Relaxed structures from a DFT study of these cases:
- rutile TiO2 with 2 Sc for Ti and 1 W for Ti in 8 formula units; lowest arrangement found, stress-free
- anatase TiO2 with 2 Sc for Ti and 1 W for Ti in 8 formula units; lowest arrangement found, stress-free
- α-PbO2-type TiO2 with 2 Sc for Ti and 1 W for Ti in 8 formula units; lowest arrangement found, stress-free

They can include metastable forms, forms that only their symmetry keeps from distorting, and reference structures, such as a clean host or a free molecule. Many lattices were held, and may come from another functional. Learned potentials proposed many of the starting structures, and made any amorphous part.

A crystal, started in the rutile structure (Sc2Ti5WO16), loosely relaxed in PBEsol with the lattice free:
{"group": "Imm2", "cell": {"a": 6.477, "b": 12.091, "c": 6.732}, "sites": [["O", "4c", 0.1939, 0.5, 0.9999], ["O", "4c", 0.2119, 0, 0.9791], ["O", "4d", 0, 0.1207, 0.2962], ["O", "4d", 0, 0.1246, 0.6709], ["O", "4d", 0, 0.3741, 0.3043], ["O", "4d", 0, 0.382, 0.6906], ["O", "8e", 0.2001, 0.2615, 0.9915], ["Sc", "4d", 0, 0.1304, 0.979], ["Ti", "2a", 0, 0, 0.5018], ["Ti", "4d", 0, 0.2352, 0.4681], ["Ti", "4d", 0, 0.3765, 0.0248], ["W", "2b", 0, 0.5, 0.5265]]}

A crystal, started in the rutile structure (Sc2Ti5WO16), loosely relaxed in PBEsol with the lattice free:
{"group": "Cm", "cell": {"a": 13.814, "b": 6.457, "c": 6.735, "beta": 119.06}, "sites": [["O", "2a", 0.1175, 0, 0.9263], ["O", "2a", 0.1229, 0, 0.3037], ["O", "2a", 0.1246, 0.5, 0.8147], ["O", "2a", 0.1262, 0.5, 0.4453], ["O", "2a", 0.3747, 0, 0.185], ["O", "2a", 0.3756, 0, 0.5718], ["O", "2a", 0.3798, 0.5, 0.6862], ["O", "2a", 0.3808, 0.5, 0.0719], ["O", "4b", 0.2584, 0.2987, 0.2562], ["O", "4b", 0.259, 0.2018, 0.7632], ["O", "4b", 0.492, 0.2987, 0.4904], ["O", "4b", 0.4931, 0.2038, 0.9972], ["Sc", "2a", 0.1233, 0, 0.6117], ["Sc", "2a", 0.1288, 0.5, 0.1369], ["Ti", "2a", 0.2387, 0.5, 0.7415], ["Ti", "2a", 0.2575, 0, 0.2855], ["Ti", "2a", 0.3696, 0, 0.9072], ["Ti", "2a", 0.3757, 0.5, 0.3442], ["Ti", "2a", 0.4989, 0, 0.5124], ["W", "2a", 0.4975, 0.5, 0.9734]]}

A crystal, started in the rutile structure (Sc2Ti5WO16), loosely relaxed in PBEsol with the lattice free:
{"group": "Cm", "cell": {"a": 13.744, "b": 6.561, "c": 6.619, "beta": 118.72}, "sites": [["O", "2a", 0.1428, 0.5, 0.4352], ["O", "2a", 0.1429, 0.5, 0.8251], ["O", "2a", 0.1518, 0, 0.3379], ["O", "2a", 0.1525, 0, 0.9338], ["O", "2a", 0.3784, 0.5, 0.0591], ["O", "2a", 0.3784, 0.5, 0.668], ["O", "2a", 0.3923, 0, 0.1867], ["O", "2a", 0.3932, 0, 0.5636], ["O", "4b", 0.015, 0.1939, 0.4995], ["O", "4b", 0.0251, 0.3084, 0.0112], ["O", "4b", 0.2569, 0.2077, 0.7409], ["O", "4b", 0.2693, 0.3047, 0.255], ["Sc", "2a", 0.0188, 0, 0.0002], ["Sc", "2a", 0.3901, 0, 0.8707], ["Ti", "2a", 0.0022, 0.5, 0.4821], ["Ti", "2a", 0.1306, 0, 0.6118], ["Ti", "2a", 0.1346, 0.5, 0.1335], ["Ti", "2a", 0.2613, 0, 0.2444], ["Ti", "2a", 0.3807, 0.5, 0.3802], ["W", "2a", 0.2596, 0.5, 0.7586]]}

A crystal, started in the rutile structure (Sc2Ti5WO16), loosely relaxed in PBEsol with the lattice free:
{"group": "Cm", "cell": {"a": 13.714, "b": 6.603, "c": 6.573, "beta": 118.5}, "sites": [["O", "2a", 0.0111, 0.5, 0.1836], ["O", "2a", 0.0116, 0.5, 0.7856], ["O", "2a", 0.0224, 0, 0.6949], ["O", "2a", 0.0236, 0, 0.299], ["O", "2a", 0.2521, 0.5, 0.0274], ["O", "2a", 0.2542, 0.5, 0.4313], ["O", "2a", 0.2641, 0, 0.9316], ["O", "2a", 0.2661, 0, 0.558], ["O", "4b", 0.1285, 0.2016, 0.1037], ["O", "4b", 0.1344, 0.3065, 0.6075], ["O", "4b", 0.3856, 0.3058, 0.8635], ["O", "4b", 0.4009, 0.1909, 0.3736], ["Sc", "2a", 0.2611, 0, 0.2421], ["Sc", "2a", 0.3885, 0.5, 0.3606], ["Ti", "2a", 0.0196, 0, 0.9803], ["Ti", "2a", 0.1348, 0, 0.596], ["Ti", "2a", 0.1399, 0.5, 0.1347], ["Ti", "2a", 0.2737, 0.5, 0.7628], ["Ti", "2a", 0.3793, 0, 0.874], ["W", "2a", 0.0163, 0.5, 0.5092]]}

A crystal, started in the rutile structure (16 O, 2 Sc, 5 Ti and 1 W atoms), loosely relaxed in PBEsol with the lattice free:
24
Lattice="4.6284 4.6284 0.0005 4.6992 -4.6993 -0.012 -4.6564 0.0273 -6.0217" pbc="T T T"
O -3.233 1.365 -5.918
O -1.31 3.287 -5.911
O 3.786 0.898 -4.666
O 0.959 3.725 -4.662
O 1.006 -0.949 -4.514
O -0.845 0.902 -4.496
Ti 2.287 2.398 -4.517
Ti 2.513 -2.433 -4.395
Ti 0.136 -0.075 -3.202
O 1.457 1.387 -3.139
O 3.298 3.229 -3.143
O 1.557 -3.226 -2.998
O 3.287 -1.499 -2.998
Sc 4.746 -0.057 -2.983
O 3.851 -3.799 -1.476
Ti 2.304 -2.272 -1.454
O 0.951 -0.901 -1.5
Sc 2.398 2.295 -1.513
O 5.642 -0.958 -1.398
O 3.834 0.85 -1.404
Ti 4.731 -0.067 -0.101
W 4.67 -4.603 -0.036
O 3.295 -1.454 -0.043
O 6.136 1.388 -0.042

A crystal, started in the rutile structure (Sc2Ti5WO16), relaxed in PBEsol with the lattice free:
{"group": "Imm2", "cell": {"a": 6.516, "b": 12.06, "c": 6.654}, "sites": [["O", "2a", 0, 0, 0.1921], ["O", "2a", 0, 0, 0.8109], ["O", "2b", 0, 0.5, 0.2025], ["O", "2b", 0, 0.5, 0.7969], ["O", "4d", 0, 0.248, 0.1911], ["O", "4d", 0, 0.2493, 0.8193], ["O", "8e", 0.1975, 0.3848, 0.499], ["O", "8e", 0.2033, 0.116, 0.5017], ["Sc", "4d", 0, 0.2431, 0.5067], ["Ti", "2a", 0, 0, 0.4703], ["Ti", "4d", 0, 0.1238, 0.983], ["Ti", "4d", 0, 0.3694, 0.0275], ["W", "2b", 0, 0.5, 0.5229]]}

A crystal, started in the rutile structure (Sc2Ti5WO16), relaxed in r2SCAN+rVV10 with the lattice free:
{"group": "Imm2", "cell": {"a": 6.509, "b": 12.098, "c": 6.637}, "sites": [["O", "2a", 0, 0, 0.1927], ["O", "2a", 0, 0, 0.8098], ["O", "2b", 0, 0.5, 0.2036], ["O", "2b", 0, 0.5, 0.7963], ["O", "4d", 0, 0.2482, 0.1908], ["O", "4d", 0, 0.2488, 0.8192], ["O", "8e", 0.1974, 0.385, 0.4994], ["O", "8e", 0.2037, 0.1161, 0.5014], ["Sc", "4d", 0, 0.2434, 0.5062], ["Ti", "2a", 0, 0, 0.4731], ["Ti", "4d", 0, 0.1235, 0.9839], ["Ti", "4d", 0, 0.3694, 0.0262], ["W", "2b", 0, 0.5, 0.5219]]}

A crystal, started in the rutile structure (Sc2Ti5WO16), relaxed in LDA with the lattice free:
{"group": "Imm2", "cell": {"a": 6.47, "b": 11.97, "c": 6.567}, "sites": [["O", "2a", 0, 0, 0.1923], ["O", "2a", 0, 0, 0.8087], ["O", "2b", 0, 0.5, 0.2045], ["O", "2b", 0, 0.5, 0.7982], ["O", "4d", 0, 0.2475, 0.191], ["O", "4d", 0, 0.25, 0.8182], ["O", "8e", 0.1982, 0.3842, 0.4994], ["O", "8e", 0.2037, 0.116, 0.5024], ["Sc", "4d", 0, 0.2433, 0.5057], ["Ti", "2a", 0, 0, 0.4762], ["Ti", "4d", 0, 0.1237, 0.9857], ["Ti", "4d", 0, 0.3694, 0.0232], ["W", "2b", 0, 0.5, 0.5188]]}

A crystal, started in the columbite structure (Sc2Ti5WO16), loosely relaxed in PBEsol with the lattice free:
{"group": "C2", "cell": {"a": 9.255, "b": 11.129, "c": 4.975, "beta": 91.32}, "sites": [["O", "4c", 0.1104, 0.94, 0.3237], ["O", "4c", 0.1137, 0.5629, 0.8314], ["O", "4c", 0.1171, 0.056, 0.848], ["O", "4c", 0.12, 0.4439, 0.3497], ["O", "4c", 0.1272, 0.8135, 0.8442], ["O", "4c", 0.1315, 0.6887, 0.3347], ["O", "4c", 0.1439, 0.301, 0.8062], ["O", "4c", 0.1478, 0.2011, 0.3024], ["Sc", "2a", 0, 0.4111, 0], ["Sc", "2b", 0, 0.0996, 0.5], ["Ti", "2b", 0, 0.5869, 0.5], ["Ti", "4c", 0.2403, 0.332, 0.4984], ["Ti", "4c", 0.2433, 0.6611, 0.012], ["W", "2a", 0, 0.917, 0]]}

A crystal, started in the columbite structure (Sc2Ti5WO16), loosely relaxed in PBEsol with the lattice free:
{"group": "C2", "cell": {"a": 9.257, "b": 11.148, "c": 4.962, "beta": 90.91}, "sites": [["O", "4c", 0.1039, 0.0529, 0.1808], ["O", "4c", 0.1047, 0.554, 0.1866], ["O", "4c", 0.1157, 0.4443, 0.6735], ["O", "4c", 0.1199, 0.9373, 0.6758], ["O", "4c", 0.1284, 0.6914, 0.652], ["O", "4c", 0.1338, 0.3124, 0.1716], ["O", "4c", 0.1351, 0.1949, 0.6423], ["O", "4c", 0.1364, 0.8125, 0.1735], ["Sc", "4c", 0.2408, 0.1649, 0.9937], ["Ti", "2a", 0, 0.4063, 0], ["Ti", "2a", 0, 0.9191, 0], ["Ti", "2b", 0, 0.0881, 0.5], ["Ti", "4c", 0.2477, 0.8418, 0.4887], ["W", "2b", 0, 0.5868, 0.5]]}

A crystal, started in the columbite structure (16 O, 2 Sc, 5 Ti and 1 W atoms), loosely relaxed in PBEsol with the lattice free:
24
Lattice="0.002 0.0018 4.9628 4.6447 5.5839 0.0039 -4.622 5.5651 0.0002" pbc="T T T"
O -1.038 4.932 0.372
O -1.201 2.095 0.452
O 3.536 4.963 0.508
O -1.177 7.729 0.463
Ti 2.323 3.773 1.245
W -0.031 0.939 1.251
Ti -2.241 3.825 1.267
Ti -0.014 6.537 1.253
O 1.16 2.111 1.981
O -3.519 4.947 2.033
O 1.082 4.887 2.07
O 1.291 7.714 2.129
O -0.937 6.168 2.812
O -1.341 8.978 2.796
O -1.229 3.456 2.878
O 3.606 6.275 2.861
Ti 0.047 4.598 3.679
Sc -2.261 7.4 3.737
Ti 2.207 7.448 3.715
Sc 0.004 10.086 3.749
O 1.099 6.248 4.548
O 1.248 3.494 4.563
O -3.657 6.177 4.661
O 1.425 8.941 4.652

A crystal, started in the columbite structure (16 O, 2 Sc, 5 Ti and 1 W atoms), relaxed in PBEsol with the lattice free:
24
Lattice="0.0529 0.0035 4.9657 4.6199 5.5518 0.0529 -4.6459 5.5733 -0.0451" pbc="T T T"
O -1.341 7.788 0.221
O -1.194 2.089 0.422
O -1.026 4.895 0.382
O 3.546 4.933 0.522
Ti 2.27 3.822 1.246
Sc 0.088 6.584 1.202
Ti -0.121 0.915 1.306
Ti -2.292 3.768 1.275
O -3.504 4.958 1.947
O 1.275 2.106 2.113
O 1.075 4.903 2.091
O 1.359 7.797 2.239
O -1.339 8.921 2.751
O -1.171 3.502 2.899
O -1.114 6.225 2.949
O 3.625 6.248 2.946
W -2.319 7.4 3.653
Sc 0.054 10.072 3.717
Ti 0.023 4.579 3.775
Ti 2.332 7.431 3.805
O 1.148 6.183 4.464
O -3.496 6.28 4.487
O 1.291 3.425 4.551
O 1.389 8.905 4.722

A crystal, started in the columbite structure (16 O, 2 Sc, 5 Ti and 1 W atoms), loosely relaxed in r2SCAN+rVV10 with the lattice free:
24
Lattice="0.0562 0.004 4.9698 4.6194 5.5468 0.0566 -4.6463 5.5691 -0.0478" pbc="T T T"
O -1.343 7.79 0.202
O -1.187 2.093 0.427
O -1.031 4.902 0.379
O 3.544 4.931 0.523
Ti 2.264 3.821 1.247
Sc 0.088 6.601 1.201
Ti -0.121 0.909 1.307
Ti -2.284 3.77 1.276
O -3.495 4.961 1.953
O 1.272 2.109 2.117
O 1.077 4.908 2.093
O 1.353 7.804 2.261
O -1.339 8.905 2.74
O -1.165 3.494 2.905
O -1.117 6.221 2.945
O 3.623 6.232 2.95
W -2.322 7.386 3.65
Sc 0.055 10.043 3.72
Ti 0.029 4.578 3.778
Ti 2.343 7.42 3.812
O 1.158 6.173 4.473
O -3.489 6.269 4.489
O 1.288 3.419 4.553
O 1.385 8.884 4.745

A crystal, started in the columbite structure (16 O, 2 Sc, 5 Ti and 1 W atoms), loosely relaxed in LDA with the lattice free:
24
Lattice="0.0577 0.0041 4.9269 4.5853 5.4905 0.0579 -4.6085 5.5097 -0.049" pbc="T T T"
O -1.329 7.704 0.215
O -1.185 2.076 0.423
O -1.019 4.852 0.382
O 3.521 4.88 0.516
Ti 2.249 3.779 1.229
Sc 0.093 6.529 1.193
Ti -0.111 0.893 1.294
Ti -2.261 3.722 1.266
O -3.473 4.914 1.931
O 1.263 2.088 2.087
O 1.066 4.856 2.076
O 1.344 7.72 2.239
O -1.323 8.818 2.718
O -1.16 3.455 2.881
O -1.093 6.145 2.921
O 3.602 6.169 2.933
W -2.3 7.315 3.617
Ti 0.03 4.543 3.744
Sc 0.063 9.945 3.685
Ti 2.335 7.35 3.784
O 1.149 6.104 4.433
O 1.284 3.382 4.513
O -3.472 6.198 4.452
O 1.376 8.798 4.703
